Relaxed structures: I4/mmm Dy2O2Te(103) on P4mm BaTiO3(110)

2 cells of Dy2O2Te(103) on 3 of BaTiO3(110), with [010] along [001]; the film is strained by +3.6% and −0.9% in the plane and −0.2% along its normal. The learned potential PET-MAD placed the film on the substrate, for up to three pairs of terminations. DFT then relaxed up to 6 Å on each side of the interface, with the rest of the substrate held and the rest of the film rigid, and the same atoms of each slab alone.

The strained slab of I4/mmm Dy2O2Te(103) alone (32 Dy, 32 O and 16 Te atoms), relaxed in r2SCAN+rVV10:
80
Lattice="4.0379 0 0 0 16.8694 0 0 0 34.56" pbc="T T F"
O 3.968 5.912 6.762
O 1.958 14.347 6.763
Te 1.935 1.178 7.351
Dy 1.949 6.663 7.423
Te 3.979 9.612 7.351
Dy 3.974 15.098 7.425
Dy 3.967 3.823 7.503
Dy 1.957 12.258 7.503
O 1.948 4.61 8.135
O 3.977 13.044 8.135
O 3.968 3.382 9.624
O 1.956 11.817 9.624
Dy 3.97 1.225 10.17
Te 3.963 6.902 10.187
Dy 1.954 9.66 10.17
Te 1.976 15.337 10.187
Dy 1.949 4.103 10.319
Dy 3.975 12.537 10.319
O 1.951 1.986 10.926
O 3.973 10.42 10.926
O 3.971 0.686 12.348
O 1.952 9.12 12.348
Te 3.974 4.22 13.044
Dy 1.952 7.005 13.019
Te 1.955 12.654 13.044
Dy 3.971 15.44 13.019
Dy 1.954 1.446 13.063
Dy 3.973 9.88 13.063
O 3.971 7.766 13.733
O 1.952 16.201 13.733
O 1.952 6.466 15.174
O 3.971 14.901 15.174
Dy 1.952 4.351 15.845
Dy 3.971 12.786 15.845
Te 3.974 1.565 15.87
Dy 3.973 7.226 15.89
Te 1.955 10 15.87
Dy 1.954 15.661 15.89
O 3.971 5.112 16.56
O 1.952 13.547 16.56
O 1.952 3.812 18.001
O 3.971 12.246 18.001
Dy 1.952 1.697 18.672
Dy 3.973 4.572 18.716
Te 1.955 7.346 18.697
Dy 3.971 10.132 18.672
Dy 1.954 13.006 18.716
Te 3.974 15.78 18.697
O 3.971 2.458 19.386
O 1.952 10.892 19.386
O 1.952 1.157 20.827
O 3.971 9.592 20.827
Dy 3.973 1.917 21.543
Te 1.955 4.691 21.523
Dy 3.971 7.477 21.498
Dy 1.954 10.352 21.543
Te 3.974 13.126 21.523
Dy 1.952 15.912 21.498
O 1.952 8.238 22.213
O 3.971 16.673 22.213
O 3.972 6.933 23.634
O 1.953 15.368 23.634
Dy 3.97 4.815 24.239
Dy 1.952 13.25 24.239
Te 1.957 2.002 24.385
Dy 1.953 7.701 24.393
Te 3.976 10.437 24.385
Dy 3.972 16.136 24.393
O 1.952 5.544 24.943
O 3.971 13.978 24.943
O 3.972 4.3 26.431
O 1.954 12.734 26.431
Dy 1.953 5.088 27.063
Dy 3.972 13.523 27.063
Dy 3.966 2.248 27.15
Te 3.971 7.756 27.217
Dy 1.947 10.682 27.15
Te 1.953 16.191 27.217
O 1.953 3.007 27.82
O 3.972 11.441 27.82
